Relaxed structures: Si0.9375Ge0.0625/Si0.28125Ge0.71875 on Si(110)

Each layer is strained to the substrate's lattice, and an alloy is one quasirandom cell.

A superlattice of the two layers (Ge50Si78), relaxed in r2SCAN:
128
Lattice="7.682 0 0 0 10.864 0 0 0 31.4225" pbc="T T T"
Si 0 0.005 0.977
Si 1.92 4.081 0.98
Si 5.763 4.08 1.005
Si 0 5.418 0.986
Si 3.842 5.414 0.997
Si 1.918 9.525 1.015
Si 5.765 9.52 0.985
Si 3.842 10.849 1.004
Si 0.005 1.371 2.894
Si 3.837 1.373 2.894
Si 1.922 2.725 2.894
Si 5.761 2.713 2.911
Si 0.006 6.785 2.891
Si 3.837 6.788 2.9
Si 1.919 8.147 2.911
Si 5.764 8.123 2.868
Si 0.025 0.023 4.82
Si 3.817 0.031 4.817
Si 1.925 4.073 4.821
Si 5.758 4.072 4.827
Si 0 5.414 4.797
Si 3.842 5.438 4.827
Si 1.925 9.515 4.825
Ge 5.758 9.514 4.812
Ge 0.003 6.788 6.748
Si 0.004 1.364 6.751
Si 3.838 1.366 6.751
Si 1.92 2.724 6.752
Si 5.763 2.719 6.751
Si 3.838 6.79 6.754
Si 1.944 8.173 6.751
Si 5.738 8.155 6.77
Si 0.001 0.005 8.676
Si 3.84 0.008 8.674
Si 1.924 4.071 8.677
Si 5.759 4.07 8.678
Si 0.003 5.412 8.695
Si 3.838 5.43 8.672
Si 1.924 9.515 8.674
Si 5.759 9.513 8.679
Si 0.004 1.366 10.601
Si 3.837 1.366 10.59
Si 1.925 2.722 10.597
Si 5.758 2.713 10.598
Si 0.004 6.788 10.592
Si 3.837 6.787 10.591
Si 5.76 8.131 10.579
Si 1.922 8.153 10.591
Si 0.022 0.019 12.527
Si 3.819 0.03 12.514
Si 1.924 4.077 12.523
Si 5.758 4.075 12.513
Si 3.844 5.439 12.518
Si 7.679 5.412 12.493
Si 1.925 9.517 12.508
Ge 5.757 9.514 12.527
Si 3.843 1.387 14.427
Si 1.912 2.706 14.436
Si 5.769 2.724 14.438
Si 3.844 6.804 14.433
Ge 7.681 6.791 14.433
Si 1.938 8.153 14.413
Si 7.679 1.361 14.456
Si 5.745 8.161 14.488
Ge 3.861 0.017 16.382
Si 7.661 0.036 16.404
Ge 1.918 4.008 16.433
Si 5.763 4.037 16.382
Ge 3.861 5.429 16.383
Ge 7.661 5.436 16.45
Ge 1.889 9.501 16.368
Si 5.789 9.512 16.404
Si 0.01 1.326 18.377
Ge 3.829 1.32 18.429
Si 1.898 2.674 18.406
Ge 5.784 2.718 18.365
Ge 3.856 6.782 18.391
Si 7.666 6.79 18.409
Ge 1.894 8.158 18.387
Ge 5.788 8.214 18.412
Ge 7.653 0.052 20.409
Ge 1.901 4.017 20.375
Ge 5.779 4.038 20.397
Ge 3.84 5.43 20.399
Ge 0 5.473 20.379
Ge 1.931 9.514 20.4
Si 5.752 9.518 20.41
Si 3.868 10.857 20.406
Ge 3.853 1.313 22.392
Si 7.67 1.314 22.442
Ge 1.889 2.692 22.413
Ge 5.794 2.728 22.439
Ge 3.85 6.772 22.418
Ge 7.672 6.771 22.418
Ge 1.916 8.172 22.415
Ge 5.766 8.221 22.415
Si 7.658 0.038 24.417
Ge 1.913 4.018 24.449
Si 5.769 4.046 24.422
Ge 3.865 5.413 24.423
Ge 1.881 9.511 24.423
Si 5.796 9.519 24.421
Ge 3.863 10.857 24.427
Ge 7.657 5.445 24.453
Si 0.011 1.33 26.387
Si 1.894 2.677 26.417
Ge 5.788 2.72 26.394
Ge 3.856 6.783 26.417
Si 7.666 6.785 26.423
Ge 1.889 8.151 26.425
Ge 5.792 8.208 26.416
Ge 3.828 1.329 26.45
Ge 7.656 0.055 28.418
Ge 1.903 4.013 28.389
Ge 5.778 4.037 28.426
Ge 3.837 5.43 28.424
Ge 0.003 5.474 28.398
Ge 1.931 9.511 28.433
Si 5.752 9.519 28.411
Si 3.865 10.859 28.425
Ge 3.846 1.291 30.43
Ge 1.899 2.712 30.443
Ge 7.678 6.769 30.445
Ge 5.759 8.213 30.409
Si 7.679 1.319 30.451
Ge 5.786 2.72 30.465
Ge 3.845 6.758 30.453
Ge 1.923 8.191 30.468
